Relaxed structures from a DFT study of these cases:
- the reaction Hf(HCOO)3* + F* + HCOOH(g) → Hf(HCOO)4* + HF(g) at a top Hf atom (originally bonded to 5 F and 1 O) on amorphous HfO2 with 6.7 F per nm²
- the reaction Hf(HCOO)4* → Hf vacancy + Hf(HCOO)4(g) at a top Hf atom (originally bonded to 5 F and 1 O) on amorphous HfO2 with 6.7 F per nm²
- the reaction Hf* + 4 F* → Hf vacancy + HfF4(g) at a top Hf atom (originally bonded to 5 F and 1 O) on amorphous HfO2 with 6.7 F per nm²
- the reaction Hf* + 4 F* + 4 HCOOH(g) → Hf vacancy + Hf(HCOO)4(g) + 4 HF(g) at a top Hf atom (originally bonded to 5 F and 1 O) on amorphous HfO2 with 6.7 F per nm²
- a top Hf atom (originally bonded to 5 F and 1 O) carrying 3 HCOO (the surface has 3 F fewer) on amorphous HfO2 with 6.7 F per nm²
- a top Hf atom (originally bonded to 5 F and 1 O) carrying 4 HCOO (the surface has 4 F fewer) on amorphous HfO2 with 6.7 F per nm²

They can include metastable forms and reference structures, such as a clean host or a free molecule. Learned potentials proposed many of the starting structures, and made any amorphous part.

A slab (C4F4H10Hf28O63), relaxed in r2SCAN+rVV10 with the first 49 atoms held:
109
Lattice="11.0452 0 0 -0.3012 10.8186 0 0 0 32.5" pbc="T T F"
H 3.936 6.808 6
O 4.147 7.473 6.655
H 0.503 1.544 7.021
H 2.618 3.776 7.005
O 1.034 0.885 7.479
O 1.971 3.436 7.627
H 6.892 8.544 7.691
O 1.544 9.102 7.869
O 9.528 8.735 8.066
Hf 3.057 7.979 8.209
H 4.377 10.627 8.22
O 2.018 6.307 8.3
O 4.565 9.685 8.312
O 6.901 8.257 8.61
Hf -0.088 9.996 8.559
O 10.165 4.413 8.75
Hf 2.333 1.742 8.914
O 4.261 1.958 8.916
Hf 1.026 4.792 8.981
H 6.879 6.044 8.958
O 9.872 0.572 9.287
O 6.962 5.309 9.578
O 7.571 2.533 9.751
Hf 8.725 8.243 9.782
O 1.72 0.124 9.932
Hf 5.617 9.168 10.042
O 1.548 3.061 10.13
Hf 8.717 4.309 10.109
O 3.958 7.954 10.117
Hf 5.618 2.347 10.356
O 9.403 6.454 10.389
O 10.53 9.066 10.431
O 5.564 0.263 10.567
Hf 8.797 1.012 10.78
O 7.66 9.826 10.836
O 0.983 5.385 10.872
O 5.046 4.194 10.951
O 6.887 7.56 10.973
O 9.74 2.813 11.216
Hf 6.206 5.764 11.69
O 1.466 8.172 11.661
Hf 0.733 10.249 11.7
Hf -0.152 6.857 11.828
Hf 0.517 3.438 11.92
O 7.726 4.499 11.956
O 4.279 2.079 12.061
O 6.846 1.814 12.203
Hf 3.387 7.977 12.179
O 5.192 9.052 12.168
O 9.979 0.195 12.248
O 1.001 1.516 12.363
O 4.165 6.133 12.359
Hf 5.172 0.306 12.628
O 10.29 5.04 12.588
O 2.775 10.208 12.57
Hf 4.038 3.944 12.808
O 9.39 8.124 12.789
Hf 7.366 8.666 12.766
O 2.063 4.103 13.241
O 6.791 6.836 13.463
O 6.711 10.461 13.485
Hf 7.423 3.188 13.607
O 5.776 4.309 13.565
O 0.42 9.93 13.719
O 0.412 6.883 13.886
Hf 10.749 1.079 13.99
O -0.055 3.156 14.245
O 2.983 8.133 14.228
O 8.815 1.745 14.282
O 4.47 0.095 14.54
Hf 10.281 5.155 14.565
Hf 10.11 8.623 14.736
Hf 2.219 10.118 14.733
O 3.796 2.768 14.822
O 8.329 4.72 14.774
O 7.873 8.711 14.912
O 1.535 1.222 15.075
O 6.5 1.919 15.106
Hf 7.856 0.153 15.152
Hf 1.877 3.312 15.16
Hf 7.454 6.588 15.38
Hf 1.879 6.887 15.358
O 9.563 10.527 15.37
O 3.362 5.376 15.524
O 9.489 6.837 15.526
O 0.828 5.091 15.803
O 0.919 8.652 15.822
Hf 4.799 1.463 15.955
F 6.179 5.036 16.003
F 5.563 7.307 16.196
F 6.179 10.734 16.616
F 3.003 10.769 16.623
Hf 4.54 5.672 17.06
O 2.958 7.348 17.149
O 2.049 3.184 17.312
O 4.838 3.462 17.316
O 7.788 6.567 17.562
O 4.991 1.494 18.216
C 3.468 7.958 18.166
C 2.136 3.99 18.275
C 4.988 2.733 18.352
O 2.954 4.935 18.397
H 3.031 8.911 18.477
O 6.142 5.448 18.603
C 7.265 6.004 18.557
O 4.431 7.428 18.718
H 1.439 3.838 19.112
H 5.112 3.205 19.333
H 7.862 5.992 19.482

A slab (C4F4H10Hf28O63), relaxed in r2SCAN+rVV10 with the first 49 atoms held:
109
Lattice="11.0452 0 0 -0.3012 10.8186 0 0 0 32.5" pbc="T T F"
H 3.936 6.808 6
O 4.147 7.473 6.655
H 0.503 1.544 7.021
H 2.618 3.776 7.005
O 1.034 0.885 7.479
O 1.971 3.436 7.627
H 6.892 8.544 7.691
O 1.544 9.102 7.869
O 9.528 8.735 8.066
Hf 3.057 7.979 8.209
H 4.377 10.627 8.22
O 2.018 6.307 8.3
O 4.565 9.685 8.312
O 6.901 8.257 8.61
Hf -0.088 9.996 8.559
O 10.165 4.413 8.75
Hf 2.333 1.742 8.914
O 4.261 1.958 8.916
Hf 1.026 4.792 8.981
H 6.879 6.044 8.958
O 9.872 0.572 9.287
O 6.962 5.309 9.578
O 7.571 2.533 9.751
Hf 8.725 8.243 9.782
O 1.72 0.124 9.932
Hf 5.617 9.168 10.042
O 1.548 3.061 10.13
Hf 8.717 4.309 10.109
O 3.958 7.954 10.117
Hf 5.618 2.347 10.356
O 9.403 6.454 10.389
O 10.53 9.066 10.431
O 5.564 0.263 10.567
Hf 8.797 1.012 10.78
O 7.66 9.826 10.836
O 0.983 5.385 10.872
O 5.046 4.194 10.951
O 6.887 7.56 10.973
O 9.74 2.813 11.216
Hf 6.206 5.764 11.69
O 1.466 8.172 11.661
Hf 0.733 10.249 11.7
Hf -0.152 6.857 11.828
Hf 0.517 3.438 11.92
O 7.726 4.499 11.956
O 4.279 2.079 12.061
O 6.846 1.814 12.203
Hf 3.387 7.977 12.179
O 5.192 9.052 12.168
O 9.957 0.188 12.252
O 0.993 1.501 12.344
O 4.183 6.131 12.361
Hf 5.167 0.301 12.629
O 10.293 5.049 12.578
O 2.784 10.195 12.564
Hf 7.382 8.684 12.746
Hf 4.054 3.947 12.815
O 9.406 8.125 12.787
O 2.083 4.059 13.213
O 6.844 6.837 13.425
O 6.712 10.468 13.475
Hf 7.42 3.18 13.608
O 5.773 4.327 13.646
O 0.411 9.931 13.706
O 0.399 6.882 13.924
Hf 10.742 1.076 13.978
O -0.065 3.154 14.184
O 2.927 8.1 14.247
O 8.811 1.755 14.293
O 4.486 0.058 14.544
Hf 10.274 5.151 14.554
O 8.326 4.731 14.738
Hf 10.111 8.631 14.738
Hf 2.215 10.08 14.73
O 3.808 2.757 14.846
O 7.886 8.723 14.874
Hf 7.854 0.153 15.147
O 1.513 1.228 15.061
O 6.492 1.901 15.098
Hf 1.864 3.286 15.129
Hf 7.471 6.61 15.33
O 3.29 5.352 15.436
O 9.561 10.533 15.368
Hf 1.805 6.878 15.465
O 9.493 6.837 15.564
O 0.807 5.018 15.779
F 5.429 7.131 15.773
O 0.933 8.729 15.808
Hf 4.789 1.425 15.95
F 6.487 5.06 16.358
F 6.2 10.732 16.635
F 2.978 10.808 16.61
Hf 4.568 5.581 16.866
O 2.117 3.162 17.292
O 4.982 3.467 17.328
O 3.27 7.338 17.254
O 7.486 7.309 17.446
O 1.17 6.983 17.757
C 2.291 7.332 18.113
O 4.967 1.488 18.226
C 2.244 3.959 18.252
O 3.093 4.886 18.348
C 5.036 2.719 18.361
C 6.745 7.162 18.441
O 5.665 6.503 18.504
H 1.573 3.823 19.112
H 2.513 7.659 19.135
H 5.141 3.179 19.352
H 7.064 7.654 19.372

A slab (C4F4H10Hf28O63), relaxed in r2SCAN+rVV10 with the first 49 atoms held:
109
Lattice="11.0452 0 0 -0.3012 10.8186 0 0 0 32.5" pbc="T T F"
H 3.936 6.808 6
O 4.147 7.473 6.655
H 0.503 1.544 7.021
H 2.618 3.776 7.005
O 1.034 0.885 7.479
O 1.971 3.436 7.627
H 6.892 8.544 7.691
O 1.544 9.102 7.869
O 9.528 8.735 8.066
Hf 3.057 7.979 8.209
H 4.377 10.627 8.22
O 2.018 6.307 8.3
O 4.565 9.685 8.312
O 6.901 8.257 8.61
Hf -0.088 9.996 8.559
O 10.165 4.413 8.75
Hf 2.333 1.742 8.914
O 4.261 1.958 8.916
Hf 1.026 4.792 8.981
H 6.879 6.044 8.958
O 9.872 0.572 9.287
O 6.962 5.309 9.578
O 7.571 2.533 9.751
Hf 8.725 8.243 9.782
O 1.72 0.124 9.932
Hf 5.617 9.168 10.042
O 1.548 3.061 10.13
Hf 8.717 4.309 10.109
O 3.958 7.954 10.117
Hf 5.618 2.347 10.356
O 9.403 6.454 10.389
O 10.53 9.066 10.431
O 5.564 0.263 10.567
Hf 8.797 1.012 10.78
O 7.66 9.826 10.836
O 0.983 5.385 10.872
O 5.046 4.194 10.951
O 6.887 7.56 10.973
O 9.74 2.813 11.216
Hf 6.206 5.764 11.69
O 1.466 8.172 11.661
Hf 0.733 10.249 11.7
Hf -0.152 6.857 11.828
Hf 0.517 3.438 11.92
O 7.726 4.499 11.956
O 4.279 2.079 12.061
O 6.846 1.814 12.203
Hf 3.387 7.977 12.179
O 5.192 9.052 12.168
O 9.968 0.187 12.251
O 0.992 1.505 12.355
O 4.171 6.13 12.361
Hf 5.173 0.306 12.629
O 10.297 5.041 12.592
O 2.776 10.208 12.567
Hf 4.049 3.948 12.819
O 9.396 8.121 12.789
Hf 7.374 8.677 12.756
O 2.072 4.066 13.219
O 6.814 6.838 13.439
O 6.712 10.467 13.48
Hf 7.424 3.181 13.612
O 5.778 4.319 13.621
O 0.417 9.913 13.721
O 0.395 6.887 13.901
Hf 10.744 1.07 13.987
O -0.06 3.152 14.234
O 2.97 8.127 14.219
O 8.814 1.743 14.289
O 4.479 0.07 14.542
Hf 10.281 5.156 14.57
Hf 10.106 8.608 14.743
Hf 2.219 10.108 14.729
O 3.804 2.746 14.847
O 8.329 4.722 14.752
O 7.88 8.718 14.884
O 1.53 1.212 15.056
O 6.498 1.906 15.104
Hf 1.871 3.292 15.144
Hf 7.859 0.143 15.152
O 3.34 5.327 15.392
Hf 7.438 6.589 15.35
Hf 1.889 6.879 15.367
O 9.568 10.52 15.372
O 9.474 6.827 15.56
O 0.833 5.076 15.803
O 0.938 8.641 15.844
F 5.422 7.178 15.883
Hf 4.801 1.431 15.96
F 6.371 5.027 16.254
F 6.185 10.727 16.622
F 2.982 10.778 16.609
Hf 4.496 5.589 16.929
O 3.039 7.221 17.175
O 2.059 3.117 17.284
O 4.924 3.472 17.372
O 7.542 7.182 17.481
H 2.022 8.779 17.99
O 4.954 1.473 18.221
C 2.842 8.082 18.206
C 2.174 3.907 18.26
O 2.973 4.868 18.345
C 4.984 2.703 18.39
O 5.741 6.327 18.518
C 6.815 6.989 18.483
H 1.531 3.716 19.13
O 3.489 8.065 19.21
H 5.063 3.14 19.392
H 7.149 7.429 19.433

A slab (C4F4H10Hf28O63), relaxed in r2SCAN+rVV10 with the first 49 atoms held:
109
Lattice="11.0452 0 0 -0.3012 10.8186 0 0 0 32.5" pbc="T T F"
H 3.936 6.808 6
O 4.147 7.473 6.655
H 0.503 1.544 7.021
H 2.618 3.776 7.005
O 1.034 0.885 7.479
O 1.971 3.436 7.627
H 6.892 8.544 7.691
O 1.544 9.102 7.869
O 9.528 8.735 8.066
Hf 3.057 7.979 8.209
H 4.377 10.627 8.22
O 2.018 6.307 8.3
O 4.565 9.685 8.312
O 6.901 8.257 8.61
Hf -0.088 9.996 8.559
O 10.165 4.413 8.75
Hf 2.333 1.742 8.914
O 4.261 1.958 8.916
Hf 1.026 4.792 8.981
H 6.879 6.044 8.958
O 9.872 0.572 9.287
O 6.962 5.309 9.578
O 7.571 2.533 9.751
Hf 8.725 8.243 9.782
O 1.72 0.124 9.932
Hf 5.617 9.168 10.042
O 1.548 3.061 10.13
Hf 8.717 4.309 10.109
O 3.958 7.954 10.117
Hf 5.618 2.347 10.356
O 9.403 6.454 10.389
O 10.53 9.066 10.431
O 5.564 0.263 10.567
Hf 8.797 1.012 10.78
O 7.66 9.826 10.836
O 0.983 5.385 10.872
O 5.046 4.194 10.951
O 6.887 7.56 10.973
O 9.74 2.813 11.216
Hf 6.206 5.764 11.69
O 1.466 8.172 11.661
Hf 0.733 10.249 11.7
Hf -0.152 6.857 11.828
Hf 0.517 3.438 11.92
O 7.726 4.499 11.956
O 4.279 2.079 12.061
O 6.846 1.814 12.203
Hf 3.387 7.977 12.179
O 5.192 9.052 12.168
O 9.954 0.192 12.254
O 0.991 1.504 12.344
O 4.178 6.13 12.357
Hf 5.175 0.302 12.627
O 10.288 5.048 12.584
O 2.773 10.192 12.557
Hf 4.053 3.953 12.804
O 9.402 8.126 12.784
Hf 7.38 8.682 12.751
O 2.084 4.073 13.229
O 6.832 6.837 13.432
O 6.713 10.469 13.476
Hf 7.419 3.183 13.605
O 5.777 4.332 13.611
O 0.405 9.93 13.704
O 0.395 6.883 13.929
Hf 10.735 1.07 13.977
O -0.072 3.145 14.183
O 2.922 8.102 14.244
O 8.806 1.747 14.303
O 4.473 0.039 14.528
Hf 10.262 5.152 14.559
Hf 10.107 8.623 14.74
Hf 2.209 10.071 14.727
O 8.304 4.716 14.782
O 3.819 2.815 14.865
O 7.877 8.725 14.877
O 6.471 1.901 15.047
O 1.523 1.22 15.053
Hf 1.851 3.271 15.134
Hf 7.848 0.153 15.152
Hf 7.435 6.598 15.342
O 9.555 10.53 15.371
O 9.469 6.83 15.54
Hf 1.817 6.872 15.474
O 3.35 5.463 15.583
O 0.818 5.01 15.755
F 5.451 7.259 15.841
O 0.931 8.737 15.808
Hf 4.774 1.44 15.91
F 6.283 5.05 16.288
F 3.317 0.031 16.637
F 6.2 10.812 16.681
Hf 4.555 5.794 17.074
O 2.082 3.118 17.271
O 3.144 7.462 17.344
O 7.572 7.289 17.433
O 1.048 6.961 17.739
O 4.988 2.373 17.781
C 2.121 7.388 18.149
C 2.202 3.918 18.229
O 3.013 4.872 18.309
C 6.779 7.505 18.381
O 5.606 7.07 18.493
C 5.553 3.154 18.6
O 5.505 4.391 18.558
H 1.549 3.76 19.098
H 2.267 7.73 19.18
H 7.151 8.132 19.204
H 6.117 2.689 19.421

A slab (C4F4H10Hf28O63), relaxed in r2SCAN+rVV10 with the first 49 atoms held:
109
Lattice="11.0452 0 0 -0.3012 10.8186 0 0 0 32.5" pbc="T T F"
H 3.936 6.808 6
O 4.147 7.473 6.655
H 0.503 1.544 7.021
H 2.618 3.776 7.005
O 1.034 0.885 7.479
O 1.971 3.436 7.627
H 6.892 8.544 7.691
O 1.544 9.102 7.869
O 9.528 8.735 8.066
Hf 3.057 7.979 8.209
H 4.377 10.627 8.22
O 2.018 6.307 8.3
O 4.565 9.685 8.312
O 6.901 8.257 8.61
Hf -0.088 9.996 8.559
O 10.165 4.413 8.75
Hf 2.333 1.742 8.914
O 4.261 1.958 8.916
Hf 1.026 4.792 8.981
H 6.879 6.044 8.958
O 9.872 0.572 9.287
O 6.962 5.309 9.578
O 7.571 2.533 9.751
Hf 8.725 8.243 9.782
O 1.72 0.124 9.932
Hf 5.617 9.168 10.042
O 1.548 3.061 10.13
Hf 8.717 4.309 10.109
O 3.958 7.954 10.117
Hf 5.618 2.347 10.356
O 9.403 6.454 10.389
O 10.53 9.066 10.431
O 5.564 0.263 10.567
Hf 8.797 1.012 10.78
O 7.66 9.826 10.836
O 0.983 5.385 10.872
O 5.046 4.194 10.951
O 6.887 7.56 10.973
O 9.74 2.813 11.216
Hf 6.206 5.764 11.69
O 1.466 8.172 11.661
Hf 0.733 10.249 11.7
Hf -0.152 6.857 11.828
Hf 0.517 3.438 11.92
O 7.726 4.499 11.956
O 4.279 2.079 12.061
O 6.846 1.814 12.203
Hf 3.387 7.977 12.179
O 5.192 9.052 12.168
O 9.932 0.188 12.265
O 0.982 1.495 12.337
O 4.172 6.146 12.357
Hf 5.159 0.308 12.636
O 10.289 5.051 12.587
O 2.772 10.197 12.57
Hf 4.031 3.966 12.775
O 9.415 8.116 12.783
Hf 7.384 8.691 12.754
O 2.058 4.119 13.214
O 6.84 6.849 13.441
O 6.668 10.45 13.526
Hf 7.367 3.183 13.634
O 5.767 4.385 13.587
O 0.391 9.923 13.7
Hf 10.707 1.074 13.969
O 0.428 6.858 13.951
O -0.062 3.134 14.172
O 8.783 1.782 14.32
O 2.938 8.116 14.255
O 4.43 0.13 14.554
O 3.832 2.904 14.624
Hf 10.29 5.124 14.559
Hf 10.109 8.628 14.738
Hf 2.176 10.096 14.73
O 8.319 4.716 14.773
O 7.918 8.711 14.866
O 1.526 1.213 15.018
O 6.403 1.914 15.145
Hf 1.877 3.266 15.109
Hf 7.841 0.176 15.182
Hf 7.504 6.598 15.337
O 9.556 10.543 15.361
O 9.513 6.812 15.543
Hf 1.811 6.898 15.523
O 0.848 4.945 15.775
O 3.35 5.517 15.753
O 0.916 8.736 15.823
Hf 4.574 1.599 15.908
O 5.483 7.386 15.877
H 4.772 9.302 15.872
C 4.638 8.273 16.197
F 6.355 5.157 16.416
F 2.993 10.812 16.619
F 6.412 10.601 16.751
F 2.869 2.702 16.87
O 3.678 7.917 16.937
Hf 4.549 5.794 17.228
O 7.692 7.342 17.423
O 1.296 6.788 17.646
O 5.258 1.851 17.943
O 4.921 4.026 18.256
C 6.972 7.403 18.441
O 5.808 6.932 18.57
C 5.233 2.877 18.652
O 3.05 5.89 18.713
C 1.873 6.36 18.659
H 7.391 7.913 19.321
H 1.321 6.385 19.607
H 5.508 2.771 19.71
